Relaxed crystal structures

AlV3O9 (C2/c), relaxed in r2SCAN:
{"group": "C2/c", "cell": {"a": 13.834, "b": 6.854, "c": 9.838, "beta": 125.85}, "sites": [["Al", "4c", 0.25, 0.25, 0], ["V", "4e", 0, 0.4858, 0.25], ["V", "8f", 0.1248, 0.1031, 0.1823], ["O", "4a", 0, 0, 0], ["O", "8f", 0.0734, 0.3337, 0.1939], ["O", "8f", 0.1033, 0.3762, 0.9076], ["O", "8f", 0.1693, 0.0355, 0.8476], ["O", "8f", 0.2333, 0.1294, 0.1586]]}

Al3VO6 (R3), relaxed in r2SCAN:
{"group": "R3", "cell": {"a": 4.845, "c": 13.165}, "sites": [["V", "3a", 0, 0, 0.352], ["Al", "3a", 0, 0, 0.6455], ["Al", "3a", 0, 0, 0.1461], ["Al", "3a", 0, 0, 0.8488], ["O", "9b", 0.3106, -0.0042, 0.2452], ["O", "9b", 0.6922, 0.9798, 0.7487]]}

Al2O3 (C2/c), relaxed in r2SCAN:
{"group": "C2/c", "cell": {"a": 7.93, "b": 7.917, "c": 12.44, "beta": 109.71}, "sites": [["Al", "4c", 0.25, 0.25, 0], ["Al", "8f", 0.3207, -0.0095, 0.1599], ["Al", "8f", 0.0731, 0.2364, 0.1579], ["Al", "4e", 0, 0.8742, 0.25], ["Al", "8f", 0.16, 0.6146, 0.0825], ["O", "8f", 0.3404, 0.7517, 0.1695], ["O", "8f", 0.2404, 0.488, 0.9951], ["O", "8f", 0.9863, 0.7415, 0.9958], ["O", "8f", 0.0754, 0.4842, 0.1749], ["O", "8f", 0.8228, 0.7372, 0.1637], ["O", "8f", 0.0995, 0.0071, 0.1761]]}

Al2V3O8 (P43212), relaxed in r2SCAN:
{"group": "P4_32_12", "cell": {"a": 8.201, "c": 8.026}, "sites": [["Al", "8b", 0.7423, 0.9953, 0.1179], ["V", "8b", 0.3669, 0.8662, 0.9856], ["V", "4a", 0.6144, 0.6144, 0], ["O", "8b", 0.6172, 0.8672, 0.9875], ["O", "8b", 0.1157, 0.3911, 0.9966], ["O", "8b", 0.1291, 0.8538, 0.0132], ["O", "8b", 0.3803, 0.6286, 0.0193]]}

Al2O3 (P-1), relaxed in r2SCAN:
{"group": "P-1", "cell": {"a": 5.586, "b": 9.739, "c": 7.917, "alpha": 65.97, "beta": 89.08, "gamma": 73.14}, "sites": [["Al", "1f", 0.5, 0, 0.5], ["Al", "1e", 0.5, 0.5, 0], ["Al", "2i", 0.1557, 0.1857, 0.1511], ["Al", "2i", 0.6774, 0.1624, 0.1548], ["Al", "2i", 0.8468, 0.3224, 0.8169], ["Al", "2i", 0.3349, 0.3379, 0.3497], ["Al", "2i", 0.9214, 0.1505, 0.5449], ["Al", "2i", 0.4294, 0.1591, 0.8005], ["Al", "2i", 0.7612, 0.4996, 0.3713], ["O", "2i", 0.9945, 0.0274, 0.2577], ["O", "2i", 0.4976, 0.0136, 0.2499], ["O", "2i", 0.8198, 0.3275, 0.0636], ["O", "2i", 0.3615, 0.322, 0.1162], ["O", "2i", 0.835, 0.3233, 0.5808], ["O", "2i", 0.3479, 0.3288, 0.5871], ["O", "2i", 0.1864, 0.1689, 0.4108], ["O", "2i", 0.6481, 0.1616, 0.4185], ["O", "2i", 0.1672, 0.1848, 0.9206], ["O", "2i", 0.6722, 0.1752, 0.9177], ["O", "2i", 0.0416, 0.5001, 0.2737], ["O", "2i", 0.5003, 0.4973, 0.2424]]}

Al2O3 (P21/c), relaxed in r2SCAN:
{"group": "P2_1/c", "cell": {"a": 8.481, "b": 7.915, "c": 12.452, "beta": 117.75}, "sites": [["Al", "4e", 0.8307, -0.0074, 0.7523], ["Al", "4e", 0.6567, -0.0091, 0.4857], ["Al", "4e", 0.9163, 0.763, 0.1146], ["Al", "4e", 0.7495, 0.2498, 0.8742], ["Al", "4e", 0.5829, 0.7299, 0.6279], ["Al", "4e", 0.9208, 0.6146, 0.8778], ["Al", "4e", 0.7602, 0.373, 0.6254], ["Al", "4e", 0.5848, 0.6171, 0.3634], ["O", "4e", 0.0088, 0.7395, 0.0092], ["O", "4e", 0.8294, 0.7507, 0.743], ["O", "4e", 0.8393, 0.2384, 0.756], ["O", "4e", 0.6628, 0.2427, 0.4933], ["O", "4e", 0.6711, 0.7473, 0.5005], ["O", "4e", 0.4941, 0.7446, 0.2356], ["O", "4e", 0.9282, 0.9917, 0.1379], ["O", "4e", 0.7454, 0.0155, 0.8613], ["O", "4e", 0.5935, 0.9731, 0.612], ["O", "4e", 0.9009, 0.5147, 0.1242], ["O", "4e", 0.7517, 0.49, 0.8819], ["O", "4e", 0.5865, 0.4968, 0.6245]]}

Al4V7O16 (R-3m), relaxed in r2SCAN:
{"group": "R-3m", "cell": {"a": 5.814, "c": 28.119}, "sites": [["V", "3b", 0, 0, 0.5], ["V", "18h", 0.1631, 0.8369, 0.0808], ["Al", "6c", 0, 0, 0.189], ["Al", "6c", 0, 0, 0.3105], ["O", "6c", 0, 0, 0.1255], ["O", "6c", 0, 0, 0.3739], ["O", "18h", 0.8306, 0.1694, 0.0455], ["O", "18h", 0.4982, 0.5018, 0.1239]]}

Al2O3 (C2/c), relaxed in PBEsol:
{"group": "C2/c", "cell": {"a": 12.892, "b": 7.943, "c": 7.762, "beta": 109.53}, "sites": [["Al", "8f", 0.0886, 0.0076, 0.925], ["Al", "8f", 0.0883, 0.7337, 0.171], ["Al", "4d", 0.25, 0.25, 0.5], ["Al", "4e", 0, 0.3726, 0.25], ["Al", "8f", 0.1799, 0.3832, 0.0915], ["O", "8f", 0.0828, 0.2537, 0.9129], ["O", "8f", 0.088, 0.7577, 0.9241], ["O", "8f", 0.2613, 0.2541, 0.2657], ["O", "8f", 0.0662, 0.9736, 0.1597], ["O", "8f", 0.0844, 0.4996, 0.1666], ["O", "8f", 0.237, 0.0141, 0.4872]]}

Al2O3 (C2/c), relaxed in r2SCAN:
{"group": "C2/c", "cell": {"a": 12.855, "b": 7.916, "c": 7.757, "beta": 109.49}, "sites": [["Al", "8f", 0.0885, 0.0076, 0.9247], ["Al", "8f", 0.0888, 0.7336, 0.1713], ["Al", "4d", 0.25, 0.25, 0.5], ["Al", "4e", 0, 0.3723, 0.25], ["Al", "8f", 0.1796, 0.3828, 0.0915], ["O", "8f", 0.0833, 0.2537, 0.9126], ["O", "8f", 0.0879, 0.7573, 0.9243], ["O", "8f", 0.2611, 0.2549, 0.2661], ["O", "8f", 0.0661, 0.9734, 0.1594], ["O", "8f", 0.0844, 0.4993, 0.1668], ["O", "8f", 0.2369, 0.0139, 0.486]]}
